Relaxed surfaces of AlMgAsTe (Pca21)

Miller indices refer to the conventional cell with roughly a = 7.2 Å, b = 8.7 Å, c = 6.8 Å. A slab's termination, or an adsorbate's site, needn't be the most stable one. Unless it was free, the lattice is the bulk crystal's, which may come from another functional.

A (010) slab (8 Al, 8 As, 8 Mg and 8 Te atoms), relaxed in r2SCAN+rVV10:
32
Lattice="6.8425 0 0 0 7.293 0 0 0 29.3921" pbc="T T F"
Te 2.733 0.282 6.942
Te 6.155 3.365 6.942
Mg 0.134 0.827 7.649
Mg 3.556 2.819 7.649
Al 6.798 4.323 9.347
Al 3.376 6.616 9.347
As 2.438 4.335 9.406
As 5.86 6.605 9.406
As 2.426 0.685 11.175
Al 6.797 0.699 11.195
Al 3.376 2.948 11.195
As 5.847 2.962 11.175
Mg 6.65 4.166 13.323
Mg 3.229 6.774 13.323
Te 2.591 4.061 13.488
Te 6.013 6.878 13.488
Te 2.591 0.415 15.904
Te 6.013 3.231 15.904
Mg 6.65 0.519 16.069
Mg 3.229 3.127 16.069
As 2.426 4.331 18.217
Al 6.797 4.345 18.198
Al 3.376 6.594 18.198
As 5.847 6.608 18.217
As 2.438 0.688 19.986
Al 6.798 0.677 20.045
Al 3.376 2.97 20.045
As 5.86 2.958 19.986
Mg 0.134 4.474 21.743
Mg 3.556 6.466 21.743
Te 2.733 3.928 22.45
Te 6.155 7.011 22.45
